Relaxed structures from a DFT study of interstitial H in amorphous In-Zn oxide (In:Zn = 1:1)

They can include metastable forms and reference structures, such as a clean host or a free molecule. Learned potentials proposed many of the starting structures, and made any amorphous part.

A periodic cell (HIn36O90Zn36, charge +1), relaxed in r2SCAN:
163
Lattice="12.7732 0 0 0 12.7732 0 0 0 12.7732" pbc="T T T"
O 10.924 9.494 0.052
O 5.109 8.783 0.234
O 2.007 0.325 0.341
Zn 9.881 6.92 0.332
O 8.932 5.201 0.444
Zn 1.851 9.452 0.446
Zn 3.507 11.874 0.373
O 7.203 0.964 0.478
O 4.302 3.081 0.464
Zn 6.658 11.848 0.526
O 0.921 7.799 0.58
In 0.171 12.011 0.645
O 11.882 4.111 1.02
O 8.261 7.988 1.021
Zn 0.03 2.443 1.081
O 6.082 5.737 1.103
O 3.119 5.794 1.09
In 9.226 9.905 1.099
Zn 9.137 1.041 1.274
Zn 5.722 1.92 1.262
Zn 12.07 8.659 1.425
O 3.121 10.361 1.55
O 9.217 11.964 1.687
O 4.483 0.45 1.76
O 12.216 0.758 1.819
O 1.724 3.222 1.841
O 0.39 10.305 1.797
Zn 4.721 4.6 1.899
O 11.035 7.069 1.896
O 9.248 2.865 1.973
In 2.648 1.356 2.148
Zn 1.958 6.978 2.076
Zn 7.865 4.331 2.154
In 4.936 9.578 2.241
Zn 6.971 7.086 2.259
Zn 11.987 5.388 2.419
O 6.478 11.128 2.433
O 6.21 3.246 2.656
O 5.465 7.86 3.199
O 0.868 5.881 3.301
O 9.422 9.477 3.307
Zn 5.071 12.292 3.345
O 8.119 5.928 3.39
In 1.949 10.489 3.379
O 2.264 8.293 3.547
In 8.425 11.39 3.486
O 1.803 12.752 3.57
In 9.957 7.131 3.71
In 10.185 3.07 3.82
In 2.016 4.183 3.775
O 4.024 4.903 3.751
In 12.446 0.159 3.898
O 4.036 10.714 3.9
O 3.065 2.305 4.068
O 10.85 5.021 4.069
O 11.732 8.176 4.328
O 10.547 12.082 4.309
O 11.877 2.081 4.443
In 5.055 2.887 4.362
In 4.133 6.981 4.556
In 11.038 10.061 4.744
O 0.246 10.91 4.697
O 5.047 0.697 4.862
In 0.786 7.421 4.939
O 8.855 2.086 5.044
Zn 7.679 5.949 5.311
O 8.071 11.867 5.404
In 2.702 0.791 5.543
O 1.253 3.842 5.646
Zn 9.638 0.413 5.667
O 5.833 6.347 5.761
O 2.52 6.562 5.84
O 9.449 6.748 5.772
Zn 4.258 10.52 5.763
Zn 6.349 12.598 5.971
Zn 10.903 5.377 6.08
O 4.246 8.612 6.145
O 5.664 3.256 6.245
Zn 7.644 2.834 6.283
In 12.525 2.655 6.39
O 0.674 0.793 6.486
Zn 0.899 10.936 6.543
O 2.762 11.609 6.452
O 12.533 6.321 6.634
O 10.043 9.832 6.627
O 5.963 10.754 6.573
O 0.964 8.919 6.696
Zn 8.023 10.338 6.759
O 7.758 4.701 6.903
Zn 5.912 8.016 6.855
O 10.873 3.693 7.093
O 7.051 1.172 7.23
In 1.554 5.216 7.175
Zn 9.508 7.974 7.265
O 3.412 1.524 7.423
In 5.364 5.01 7.372
O 10.245 0.147 7.481
H 8.379 5.095 7.546
In 2.831 8.445 7.61
O 7.611 8.435 7.58
Zn 10.757 11.064 7.999
O 3.363 4.646 8.138
In 12.611 7.87 8.126
In 5.332 1.776 8.242
O 12.714 11.21 8.22
Zn 3.07 12.269 8.29
Zn 0.164 0.454 8.393
O 0.801 3.493 8.397
In 8.493 0.481 8.531
O 5.161 6.866 8.545
Zn 5.809 10.746 8.485
O 7.789 11.274 8.49
O 1.744 6.916 8.647
Zn 2.631 2.813 8.651
Zn 10.46 2.977 8.834
O 10.688 7.605 8.778
O 4.899 12.429 8.825
O 5.779 3.727 9.018
O 2.99 9.983 9.043
O 8.69 2.45 9.363
O 8.395 5.813 9.353
In 7.086 7.542 9.517
O 11.776 1.574 9.566
Zn 7.616 4.092 9.57
O 1.724 12.771 9.611
In 3.428 6.085 9.724
O 10.368 10.792 9.917
Zn 10.179 6.033 10.037
O 5.993 9.531 9.975
In 1.06 10.755 10.052
O 0.122 8.781 10.16
O 6.1 1.457 10.394
O 3.335 2.252 10.384
In 0.068 3.554 10.357
In 8.213 10.603 10.404
O 10.842 4.185 10.528
O 8.723 12.719 10.609
O 8.629 8.552 10.678
Zn 5.095 12.694 10.691
In 10.819 0.136 10.823
In 10.773 8.893 10.757
In 4.13 9.586 10.997
In 5.068 3.216 11.129
O 1.284 5.2 11.077
Zn 1.992 1.081 11.235
O 3.132 7.652 11.173
In 7.949 1.733 11.4
O 4.067 5.022 11.37
O 6.382 6.919 11.399
In 0.707 7.138 11.389
O 11.165 6.912 11.534
O 12.485 11.916 11.459
O 7.146 3.691 11.55
O 2.333 10.517 11.717
O 0.919 2.599 11.996
O 5.032 11.492 12.063
O 9.986 1.671 12.27
Zn 7.271 5.469 12.279
Zn 7.034 8.584 12.321
O 7.732 10.474 12.454
In 4.559 6.76 12.608
In 10.247 3.729 12.65
In 2.415 4.121 12.655

A periodic cell (HIn36O90Zn36, charge +1), relaxed in HSE06:
163
Lattice="12.7732 0 0 0 12.7732 0 0 0 12.7732" pbc="T T T"
O 10.876 9.429 0.049
O 2.02 0.347 0.342
O 5.117 8.785 0.26
O 4.33 3.115 0.413
O 8.945 5.19 0.446
Zn 9.855 6.94 0.36
Zn 1.843 9.455 0.445
Zn 3.51 11.882 0.413
O 7.191 0.969 0.466
Zn 6.66 11.844 0.529
O 0.905 7.807 0.569
In 0.209 12.037 0.634
O 11.886 4.106 0.987
O 8.242 8.01 1.03
Zn 0.075 2.469 1.062
O 3.133 5.824 1.059
O 6.077 5.756 1.093
In 9.211 9.916 1.095
Zn 5.704 1.926 1.246
Zn 9.103 1.054 1.277
Zn 12.059 8.669 1.426
O 3.113 10.357 1.559
O 9.172 11.965 1.693
O 4.453 0.48 1.783
O 12.265 0.774 1.809
O 1.763 3.231 1.849
O 0.377 10.331 1.774
Zn 4.735 4.601 1.877
O 11.029 7.064 1.913
O 9.259 2.859 2.018
Zn 1.946 6.971 2.064
In 2.617 1.351 2.188
Zn 7.882 4.317 2.186
Zn 6.96 7.088 2.267
In 4.918 9.566 2.252
Zn 11.974 5.367 2.41
O 6.454 11.115 2.434
O 6.207 3.234 2.652
O 5.44 7.858 3.216
O 0.861 5.859 3.27
O 9.42 9.488 3.296
Zn 5.043 12.277 3.342
O 8.122 5.939 3.396
In 1.926 10.484 3.371
O 2.187 8.324 3.514
In 8.405 11.369 3.484
O 1.786 12.742 3.583
O 4.042 4.876 3.722
In 9.973 7.1 3.725
In 2.036 4.206 3.798
In 12.428 0.14 3.869
In 10.192 3.043 3.854
O 4.012 10.695 3.901
O 3.05 2.297 4.097
O 10.848 4.993 4.07
In 5.046 2.862 4.342
O 10.539 12.068 4.295
O 11.715 8.17 4.353
O 11.865 2.036 4.466
In 4.16 6.936 4.566
In 11.02 10.056 4.739
O 0.223 10.911 4.69
O 5.041 0.683 4.858
In 0.782 7.417 4.91
O 8.863 2.084 5.074
Zn 7.69 5.952 5.324
O 8.052 11.85 5.39
In 2.709 0.782 5.566
O 1.244 3.838 5.644
Zn 9.63 0.389 5.662
O 2.491 6.459 5.681
O 5.837 6.342 5.769
O 9.468 6.736 5.775
Zn 4.254 10.487 5.756
Zn 6.34 12.591 5.982
Zn 10.929 5.365 6.088
O 5.679 3.27 6.194
O 4.197 8.575 6.192
Zn 7.628 2.824 6.292
In 12.545 2.641 6.383
O 0.702 0.806 6.53
Zn 0.878 10.952 6.536
O 2.757 11.597 6.458
O 12.562 6.316 6.636
O 10.041 9.839 6.621
O 5.942 10.745 6.587
O 0.951 8.918 6.694
Zn 8.008 10.334 6.769
O 7.763 4.7 6.908
Zn 5.885 7.988 6.894
O 10.917 3.678 7.099
In 1.589 5.225 7.145
O 7.03 1.164 7.249
Zn 9.509 7.984 7.257
O 3.435 1.527 7.419
In 5.388 4.983 7.363
O 10.221 0.142 7.486
H 8.343 5.11 7.574
O 7.606 8.434 7.577
In 2.794 8.57 7.654
Zn 10.756 11.07 8.003
O 3.385 4.679 8.119
In 12.631 7.845 8.122
O 12.717 11.205 8.237
In 5.325 1.745 8.281
Zn 3.063 12.243 8.311
Zn 0.184 0.451 8.422
O 0.836 3.523 8.419
In 8.486 0.485 8.533
Zn 5.818 10.764 8.505
O 7.789 11.283 8.501
Zn 2.66 2.837 8.633
O 5.238 6.822 8.552
O 1.804 6.949 8.584
Zn 10.484 2.957 8.836
O 10.712 7.598 8.763
O 4.889 12.428 8.851
O 5.789 3.699 8.995
O 2.974 10.056 9.07
O 8.396 5.806 9.33
O 8.708 2.441 9.357
In 7.105 7.538 9.521
O 11.788 1.569 9.589
Zn 7.624 4.077 9.561
O 1.719 12.76 9.641
In 3.47 6.141 9.69
O 10.364 10.785 9.921
Zn 10.177 6.021 10.007
O 5.988 9.535 9.987
In 1.038 10.757 10.081
O 0.115 8.752 10.167
O 3.417 2.192 10.331
O 6.121 1.462 10.405
In 0.091 3.584 10.356
In 8.222 10.611 10.401
O 10.87 4.186 10.527
O 8.742 12.728 10.603
O 8.63 8.566 10.653
In 10.756 8.891 10.737
Zn 5.048 12.748 10.713
In 10.816 0.15 10.828
In 4.148 9.62 11.026
In 5.081 3.241 11.102
O 1.252 5.237 11.105
O 3.244 7.686 11.128
Zn 2.031 1.107 11.227
O 4.047 5.028 11.323
In 7.949 1.732 11.395
O 6.412 6.922 11.402
In 0.558 7.103 11.437
O 7.155 3.694 11.531
O 11.124 6.909 11.528
O 12.442 11.895 11.481
O 2.322 10.514 11.721
O 0.981 2.64 11.971
O 5.013 11.518 12.069
O 9.966 1.692 12.273
Zn 7.274 5.459 12.295
Zn 7.027 8.598 12.32
O 7.74 10.484 12.438
In 10.251 3.735 12.637
In 4.576 6.77 12.574
In 2.441 4.158 12.653

A periodic cell (In36O90Zn36), relaxed in r2SCAN:
162
Lattice="12.7732 0 0 0 12.7732 0 0 0 12.7732" pbc="T T T"
O 10.938 9.542 0.065
O 8.971 5.259 0.191
O 5.131 8.8 0.223
O 1.985 0.298 0.345
O 7.191 0.9 0.444
Zn 9.9 6.941 0.373
Zn 3.496 11.843 0.369
Zn 6.576 11.827 0.447
O 4.214 3.019 0.471
Zn 1.862 9.439 0.455
O 0.939 7.786 0.599
In 0.148 11.983 0.65
O 8.283 8.003 1.049
Zn 0.032 2.431 1.097
O 11.871 4.092 1.083
O 6.147 5.649 1.132
O 3.158 5.806 1.118
In 9.226 9.923 1.117
Zn 9.101 1.034 1.217
Zn 5.68 1.849 1.189
Zn 7.548 4.146 1.414
Zn 12.076 8.653 1.418
O 3.134 10.337 1.557
O 4.459 0.387 1.74
O 9.284 11.984 1.695
O 12.209 0.745 1.808
O 9.147 2.912 1.819
O 0.401 10.288 1.802
O 1.704 3.23 1.856
Zn 4.713 4.586 1.929
O 11.049 7.083 1.937
In 2.655 1.361 2.118
Zn 1.981 6.989 2.103
In 4.958 9.56 2.246
Zn 7.013 6.984 2.304
O 6.489 11.125 2.407
Zn 11.987 5.403 2.462
O 6.118 3.155 2.596
O 5.412 7.794 3.132
O 0.884 5.883 3.324
O 9.445 9.529 3.321
Zn 5.085 12.273 3.333
In 1.955 10.489 3.385
In 8.44 11.432 3.476
O 8.156 6.105 3.558
O 2.247 8.296 3.583
O 1.788 12.754 3.551
In 10.048 3.155 3.695
In 2.02 4.176 3.783
O 4.022 4.889 3.782
In 9.957 7.15 3.777
In 12.432 0.187 3.901
O 4.048 10.7 3.904
O 3.054 2.29 4.046
O 10.856 5.018 4.1
In 5.051 2.856 4.346
O 10.552 12.105 4.345
O 11.754 2.114 4.36
O 11.731 8.178 4.396
In 4.148 6.966 4.574
O 0.248 10.909 4.697
In 11.037 10.079 4.758
O 5.029 0.67 4.855
O 8.782 2.107 4.946
In 0.79 7.405 4.976
O 8.062 11.891 5.395
In 2.69 0.791 5.525
Zn 7.759 5.909 5.459
Zn 9.612 0.483 5.647
O 1.266 3.821 5.655
O 5.843 6.362 5.774
Zn 4.264 10.529 5.773
O 2.539 6.552 5.885
O 9.53 6.749 5.882
Zn 6.344 12.611 5.98
Zn 10.885 5.357 6.145
O 4.25 8.622 6.145
Zn 7.596 2.902 6.19
In 12.473 2.658 6.275
O 5.535 3.202 6.271
O 0.633 0.806 6.411
O 2.748 11.608 6.435
Zn 0.897 10.902 6.539
O 10.032 9.86 6.649
O 5.968 10.762 6.595
O 12.566 6.273 6.675
O 0.968 8.896 6.733
Zn 5.927 8.027 6.842
Zn 8.023 10.366 6.763
O 7.691 4.651 6.986
O 10.896 3.664 7.119
O 7.07 1.214 7.195
In 1.593 5.171 7.21
Zn 9.53 8.007 7.311
O 3.391 1.509 7.418
In 5.4 5.011 7.364
O 10.222 0.197 7.467
In 2.851 8.413 7.624
O 7.619 8.438 7.6
Zn 10.747 11.118 7.997
In 5.347 1.831 8.209
O 3.404 4.611 8.194
In 12.621 7.821 8.154
O 12.71 11.237 8.202
Zn 0.178 0.477 8.346
Zn 3.084 12.291 8.258
O 0.864 3.466 8.44
In 8.472 0.526 8.535
O 5.154 6.896 8.546
Zn 5.814 10.818 8.521
O 7.802 11.303 8.493
Zn 2.67 2.764 8.707
O 1.765 6.89 8.689
O 10.691 7.569 8.826
O 4.901 12.484 8.806
Zn 10.53 2.939 8.856
Zn 7.83 4.168 8.883
O 3 9.974 9.041
O 5.864 3.77 9.068
O 8.724 2.501 9.378
In 7.057 7.619 9.525
O 1.725 0.003 9.586
O 11.815 1.559 9.57
In 3.482 6.09 9.748
O 8.318 5.789 9.818
O 10.378 10.805 9.919
O 6.004 9.56 9.973
In 1.075 10.759 10.028
Zn 10.227 6.038 10.116
O 0.137 8.794 10.145
O 6.169 1.489 10.35
O 3.494 2.041 10.393
In 0.111 3.576 10.371
In 8.214 10.642 10.417
O 10.898 4.19 10.523
O 8.741 12.753 10.597
Zn 4.821 0.188 10.674
O 8.636 8.588 10.679
In 10.835 0.134 10.818
In 10.788 8.91 10.775
In 4.148 9.605 11.008
In 5.15 3.236 11.147
O 1.305 5.205 11.13
Zn 1.956 1.045 11.246
O 3.164 7.642 11.206
In 7.962 1.786 11.382
O 4.086 4.994 11.387
O 6.357 6.948 11.398
In 0.771 7.167 11.387
O 12.512 11.928 11.448
O 11.237 6.956 11.572
Zn 7.52 5.442 11.669
O 2.32 10.496 11.715
O 4.971 11.588 11.946
O 0.954 2.596 11.995
O 7.063 3.57 12.102
O 10.019 1.671 12.239
Zn 7.07 8.564 12.357
O 7.73 10.478 12.46
In 10.287 3.724 12.644
In 2.426 4.136 12.695
In 4.643 6.727 12.65

A periodic cell (In36O90Zn36), relaxed in HSE06:
162
Lattice="12.7732 0 0 0 12.7732 0 0 0 12.7732" pbc="T T T"
O 10.9 9.497 0.058
O 8.996 5.259 0.188
O 5.111 8.79 0.246
O 1.995 0.327 0.344
O 7.168 0.902 0.42
O 4.252 3.059 0.413
Zn 9.898 6.958 0.386
Zn 3.499 11.864 0.393
Zn 1.856 9.463 0.475
Zn 6.585 11.816 0.456
O 0.942 7.805 0.586
In 0.184 12.011 0.636
O 8.27 8.024 1.049
Zn 0.072 2.456 1.085
O 11.853 4.072 1.084
O 6.16 5.651 1.13
O 3.174 5.821 1.091
In 9.217 9.927 1.111
Zn 9.058 1.035 1.209
Zn 5.651 1.845 1.177
Zn 7.54 4.127 1.392
Zn 12.073 8.657 1.401
O 3.129 10.359 1.572
O 9.217 11.979 1.701
O 4.421 0.416 1.77
O 12.248 0.756 1.796
O 9.139 2.906 1.833
O 0.386 10.32 1.783
O 1.748 3.229 1.863
Zn 4.728 4.58 1.91
O 11.047 7.087 1.953
Zn 1.97 6.977 2.087
In 2.612 1.343 2.17
Zn 7.006 6.993 2.31
In 4.924 9.543 2.262
O 6.452 11.102 2.41
Zn 11.97 5.391 2.456
O 6.105 3.13 2.594
O 5.378 7.788 3.15
O 0.878 5.862 3.291
O 9.442 9.538 3.311
Zn 5.043 12.251 3.336
In 1.924 10.486 3.385
O 2.164 8.331 3.54
In 8.407 11.397 3.475
O 8.154 6.163 3.586
O 1.759 12.742 3.572
In 10.041 3.132 3.697
In 2.036 4.194 3.803
O 4.038 4.854 3.759
In 9.969 7.131 3.794
In 12.401 0.164 3.864
O 4.016 10.674 3.917
O 3.032 2.276 4.083
O 10.84 4.99 4.096
In 5.036 2.823 4.331
O 10.538 12.087 4.326
O 11.732 2.073 4.36
O 11.713 8.174 4.425
In 4.177 6.91 4.59
O 0.219 10.911 4.696
In 11.016 10.073 4.758
O 5.019 0.649 4.856
O 8.787 2.101 4.949
In 0.786 7.403 4.943
O 8.04 11.864 5.381
Zn 7.773 5.924 5.483
Zn 9.595 0.457 5.631
In 2.686 0.787 5.559
O 1.242 3.815 5.648
O 2.505 6.456 5.728
O 5.844 6.355 5.792
Zn 4.255 10.494 5.777
O 9.555 6.734 5.9
Zn 6.332 12.593 5.99
Zn 10.912 5.346 6.149
In 12.469 2.64 6.242
Zn 7.584 2.879 6.186
O 5.547 3.191 6.235
O 4.199 8.583 6.204
O 0.654 0.829 6.454
Zn 0.878 10.923 6.535
O 2.743 11.604 6.452
O 10.033 9.864 6.648
O 5.948 10.744 6.611
O 12.594 6.274 6.672
O 0.958 8.899 6.73
Zn 8.011 10.356 6.779
Zn 5.895 7.998 6.895
O 7.689 4.632 6.982
O 10.936 3.652 7.124
O 7.06 1.195 7.207
In 1.618 5.177 7.174
Zn 9.534 8.011 7.312
O 3.41 1.515 7.429
In 5.43 4.977 7.352
O 10.197 0.188 7.457
O 7.616 8.432 7.604
In 2.807 8.535 7.675
Zn 10.754 11.125 7.999
In 12.637 7.801 8.143
In 5.351 1.81 8.222
O 3.428 4.648 8.155
O 12.718 11.247 8.217
Zn 3.085 12.281 8.286
Zn 0.203 0.487 8.375
In 8.472 0.524 8.532
O 0.9 3.521 8.476
Zn 5.822 10.82 8.541
O 7.8 11.304 8.511
O 5.24 6.847 8.565
O 1.822 6.921 8.631
Zn 2.695 2.8 8.695
O 10.719 7.565 8.817
O 4.905 12.483 8.82
Zn 10.555 2.925 8.863
Zn 7.838 4.166 8.882
O 5.868 3.741 9.049
O 2.986 10.045 9.074
O 8.738 2.495 9.367
In 7.077 7.621 9.54
O 1.729 0.006 9.619
O 11.822 1.552 9.585
In 3.528 6.125 9.706
O 8.329 5.787 9.821
O 10.389 10.797 9.922
O 5.974 9.543 9.982
Zn 10.237 6.035 10.119
O 0.153 8.785 10.133
In 1.056 10.778 10.055
O 6.179 1.495 10.352
O 3.521 2.061 10.376
In 0.135 3.63 10.381
In 8.25 10.646 10.414
O 10.921 4.187 10.532
O 8.762 12.759 10.585
Zn 4.85 0.187 10.682
O 8.651 8.6 10.652
In 10.837 0.153 10.82
In 10.795 8.903 10.76
In 4.146 9.619 11.037
In 5.165 3.256 11.127
Zn 1.993 1.091 11.244
O 1.299 5.24 11.163
O 3.202 7.655 11.169
O 4.094 5.013 11.34
In 7.963 1.785 11.369
O 6.381 6.962 11.412
In 0.756 7.181 11.398
O 12.473 11.909 11.466
O 11.246 6.967 11.563
Zn 7.542 5.452 11.675
O 2.309 10.495 11.722
O 0.987 2.639 11.983
O 4.961 11.594 11.965
O 7.082 3.573 12.076
O 9.998 1.679 12.238
Zn 7.052 8.585 12.365
O 7.738 10.483 12.44
In 10.286 3.717 12.644
In 4.654 6.724 12.623
In 2.459 4.153 12.683

A periodic cell (HIn36O90Zn36, charge +1), relaxed in r2SCAN:
163
Lattice="12.7732 0 0 0 12.7732 0 0 0 12.7732" pbc="T T T"
O 10.922 9.507 0.047
O 5.116 8.819 0.212
Zn 9.877 6.929 0.333
O 1.982 0.31 0.358
Zn 1.847 9.452 0.44
Zn 3.497 11.867 0.375
Zn 6.582 11.873 0.446
O 7.207 0.969 0.488
O 4.318 3.101 0.455
O 8.932 5.209 0.461
O 0.916 7.8 0.581
In 0.142 12.001 0.661
O 11.898 4.116 0.991
O 8.259 8 1.008
Zn 0.037 2.444 1.075
O 3.126 5.817 1.087
O 6.071 5.764 1.089
In 9.213 9.922 1.082
Zn 9.137 1.039 1.27
Zn 5.724 1.931 1.26
Zn 12.062 8.663 1.423
O 3.121 10.354 1.548
O 4.478 0.458 1.747
O 9.271 11.968 1.686
O 12.217 0.768 1.827
O 1.729 3.228 1.838
O 0.389 10.296 1.802
Zn 4.732 4.616 1.895
O 11.037 7.068 1.895
O 9.26 2.867 1.97
In 2.639 1.351 2.148
Zn 1.955 6.987 2.08
Zn 7.882 4.332 2.165
In 4.949 9.588 2.232
Zn 6.975 7.095 2.254
Zn 11.99 5.384 2.407
O 6.48 11.15 2.393
O 6.218 3.26 2.653
O 5.466 7.868 3.192
O 0.868 5.877 3.3
O 9.424 9.481 3.295
Zn 5.083 12.301 3.328
O 8.118 5.937 3.388
In 1.956 10.487 3.381
In 8.426 11.4 3.463
O 2.267 8.29 3.557
O 1.806 12.748 3.573
O 4.028 4.905 3.745
In 9.962 7.13 3.709
In 10.199 3.064 3.818
In 2.019 4.184 3.78
In 12.451 0.162 3.911
O 4.05 10.721 3.89
O 3.067 2.307 4.061
O 10.854 5.022 4.06
O 11.732 8.169 4.342
O 10.552 12.088 4.316
O 11.906 2.099 4.429
In 5.058 2.892 4.356
In 4.132 6.986 4.55
In 11.033 10.061 4.735
O 0.245 10.902 4.689
O 5.052 0.702 4.85
In 0.789 7.411 4.947
O 8.868 2.088 5.045
Zn 7.679 5.956 5.311
O 8.063 11.859 5.384
In 2.706 0.793 5.538
Zn 9.627 0.404 5.672
O 1.273 3.835 5.658
O 5.83 6.347 5.758
O 2.529 6.546 5.844
O 9.454 6.743 5.769
Zn 4.269 10.525 5.755
Zn 6.347 12.595 5.963
Zn 10.91 5.375 6.075
O 4.243 8.616 6.133
O 5.67 3.258 6.24
Zn 7.654 2.843 6.277
In 12.538 2.651 6.386
O 2.755 11.602 6.427
O 0.667 0.781 6.471
Zn 0.892 10.928 6.535
O 12.546 6.304 6.644
O 10.033 9.833 6.618
O 5.958 10.761 6.594
O 0.965 8.911 6.694
Zn 5.909 8.023 6.848
Zn 8.01 10.337 6.753
O 7.76 4.707 6.902
O 10.896 3.694 7.096
O 7.067 1.171 7.209
In 1.574 5.199 7.192
Zn 9.509 7.976 7.257
O 3.419 1.533 7.407
In 5.362 5.01 7.371
O 10.246 0.148 7.484
H 8.375 5.105 7.548
In 2.836 8.449 7.606
O 7.611 8.433 7.568
Zn 10.741 11.059 7.997
In 12.613 7.861 8.125
In 5.352 1.776 8.224
O 3.369 4.618 8.175
O 12.703 11.199 8.21
Zn 3.066 12.239 8.266
Zn 0.142 0.445 8.377
O 0.837 3.468 8.427
In 8.491 0.489 8.535
O 5.155 6.873 8.533
Zn 5.815 10.805 8.52
O 7.802 11.28 8.483
O 1.752 6.915 8.646
Zn 2.653 2.764 8.691
Zn 10.467 2.974 8.83
O 10.687 7.609 8.774
O 4.878 12.456 8.821
O 5.789 3.733 9.015
O 2.984 10 9.028
O 8.393 5.823 9.345
O 8.7 2.455 9.355
In 7.084 7.553 9.508
O 11.78 1.577 9.567
Zn 7.63 4.094 9.569
O 1.71 12.763 9.586
In 3.438 6.104 9.723
O 10.37 10.793 9.92
Zn 10.175 6.037 10.033
O 6.004 9.534 9.969
In 1.051 10.749 10.042
O 0.117 8.776 10.156
O 6.135 1.464 10.382
O 3.462 2.031 10.389
In 0.058 3.567 10.366
In 8.201 10.617 10.404
O 10.836 4.19 10.53
O 8.738 12.721 10.607
Zn 4.756 0.19 10.68
O 8.62 8.563 10.683
In 10.822 0.14 10.822
In 10.765 8.895 10.752
In 4.141 9.638 10.987
In 5.102 3.23 11.125
O 1.272 5.206 11.094
Zn 1.923 1.032 11.242
O 3.151 7.673 11.164
In 7.947 1.723 11.4
O 4.047 5.003 11.356
O 6.376 6.917 11.386
In 0.692 7.14 11.394
O 11.157 6.917 11.534
O 12.503 11.949 11.459
O 7.176 3.704 11.553
O 2.317 10.515 11.71
O 0.957 2.603 11.977
O 4.972 11.603 11.961
O 9.988 1.676 12.269
Zn 7.275 5.482 12.284
Zn 7.035 8.592 12.303
O 7.709 10.496 12.45
In 4.558 6.783 12.594
In 10.235 3.731 12.656
In 2.418 4.142 12.676

A periodic cell (HIn36O90Zn36, charge +1), relaxed in HSE06:
163
Lattice="12.7732 0 0 0 12.7732 0 0 0 12.7732" pbc="T T T"
O 10.878 9.439 0.044
O 5.129 8.82 0.246
O 1.997 0.336 0.358
O 4.343 3.131 0.408
Zn 9.841 6.945 0.369
Zn 1.841 9.452 0.435
Zn 3.499 11.877 0.409
O 7.192 0.973 0.469
O 8.939 5.192 0.462
Zn 6.597 11.863 0.459
O 0.897 7.808 0.574
In 0.182 12.03 0.649
O 11.891 4.112 0.975
O 8.239 8.023 1.022
Zn 0.077 2.472 1.064
O 3.139 5.843 1.052
O 6.069 5.779 1.083
In 9.204 9.932 1.077
Zn 5.705 1.935 1.245
Zn 9.101 1.05 1.27
Zn 12.05 8.675 1.434
O 3.112 10.351 1.553
O 9.217 11.968 1.692
O 4.449 0.487 1.772
O 12.26 0.782 1.816
O 1.766 3.237 1.847
O 0.375 10.325 1.78
Zn 4.743 4.614 1.872
O 11.03 7.064 1.911
O 9.268 2.859 2.01
Zn 1.947 6.977 2.068
In 2.611 1.35 2.189
Zn 7.894 4.319 2.19
In 4.929 9.578 2.244
Zn 6.962 7.096 2.264
Zn 11.978 5.367 2.405
O 6.456 11.136 2.4
O 6.216 3.244 2.65
O 5.443 7.868 3.212
O 0.864 5.858 3.269
O 9.424 9.49 3.287
Zn 5.052 12.287 3.328
O 8.123 5.947 3.393
In 1.933 10.483 3.371
O 2.196 8.32 3.524
In 8.406 11.373 3.463
O 1.788 12.742 3.586
O 4.047 4.879 3.716
In 9.977 7.101 3.725
In 10.206 3.039 3.844
In 2.042 4.21 3.805
In 12.432 0.141 3.876
O 4.023 10.703 3.891
O 3.054 2.3 4.093
O 10.852 4.993 4.066
In 5.05 2.867 4.338
O 10.547 12.071 4.299
O 11.721 8.167 4.355
O 11.884 2.046 4.458
In 4.159 6.944 4.559
In 11.019 10.055 4.733
O 0.226 10.904 4.685
O 5.048 0.689 4.848
In 0.787 7.41 4.918
O 8.876 2.085 5.065
Zn 7.691 5.959 5.323
O 8.052 11.841 5.371
In 2.71 0.788 5.566
Zn 9.625 0.384 5.66
O 1.256 3.83 5.654
O 2.498 6.441 5.681
Zn 4.261 10.492 5.748
O 5.835 6.345 5.764
O 9.474 6.733 5.774
Zn 6.345 12.587 5.968
Zn 10.936 5.364 6.085
O 5.686 3.27 6.192
O 4.194 8.579 6.182
Zn 7.643 2.833 6.279
In 12.551 2.637 6.381
O 2.753 11.596 6.441
O 0.7 0.8 6.524
Zn 0.876 10.945 6.532
O 12.574 6.304 6.644
O 10.04 9.838 6.615
O 5.941 10.75 6.594
O 0.953 8.911 6.696
Zn 8.003 10.331 6.76
O 7.766 4.705 6.902
Zn 5.885 7.998 6.884
O 10.935 3.681 7.104
O 7.054 1.163 7.222
In 1.605 5.211 7.158
Zn 9.513 7.984 7.252
O 3.443 1.544 7.408
In 5.386 4.986 7.358
O 10.229 0.145 7.481
H 8.339 5.118 7.573
O 7.609 8.432 7.565
In 2.8 8.573 7.652
Zn 10.748 11.068 7.999
O 3.392 4.66 8.147
In 12.637 7.836 8.127
In 5.352 1.749 8.245
O 12.713 11.196 8.233
Zn 3.059 12.218 8.296
Zn 0.172 0.445 8.414
O 0.866 3.505 8.447
In 8.492 0.492 8.53
O 5.237 6.83 8.538
Zn 5.825 10.815 8.522
O 7.803 11.29 8.486
O 1.815 6.949 8.58
Zn 2.681 2.801 8.668
Zn 10.489 2.956 8.836
O 10.713 7.596 8.762
O 4.875 12.454 8.836
O 5.792 3.704 8.989
O 2.967 10.07 9.059
O 8.714 2.446 9.347
O 8.39 5.812 9.318
In 7.101 7.548 9.511
O 11.79 1.57 9.591
Zn 7.63 4.077 9.556
O 1.711 12.754 9.629
In 3.48 6.158 9.688
O 10.363 10.789 9.919
Zn 10.167 6.02 10
O 6.005 9.547 9.977
In 1.03 10.75 10.077
O 0.107 8.741 10.174
O 6.142 1.471 10.382
O 3.488 2.042 10.365
In 0.083 3.593 10.364
In 8.207 10.623 10.394
O 10.864 4.191 10.53
O 8.75 12.73 10.597
Zn 4.783 0.189 10.691
O 8.623 8.576 10.652
In 10.744 8.897 10.732
In 10.816 0.152 10.827
In 4.164 9.666 11.015
In 5.103 3.251 11.096
O 1.235 5.245 11.125
O 3.293 7.711 11.11
Zn 1.964 1.073 11.241
O 4.029 5.013 11.31
In 7.942 1.724 11.39
O 6.414 6.922 11.392
O 7.173 3.703 11.529
O 11.094 6.911 11.532
In 0.502 7.09 11.46
O 12.451 11.914 11.483
O 2.312 10.513 11.714
O 0.998 2.645 11.964
O 4.964 11.612 11.985
O 9.963 1.694 12.268
Zn 7.275 5.466 12.296
Zn 7.031 8.605 12.305
O 7.724 10.504 12.431
In 10.24 3.733 12.646
In 4.58 6.792 12.564
In 2.444 4.171 12.666
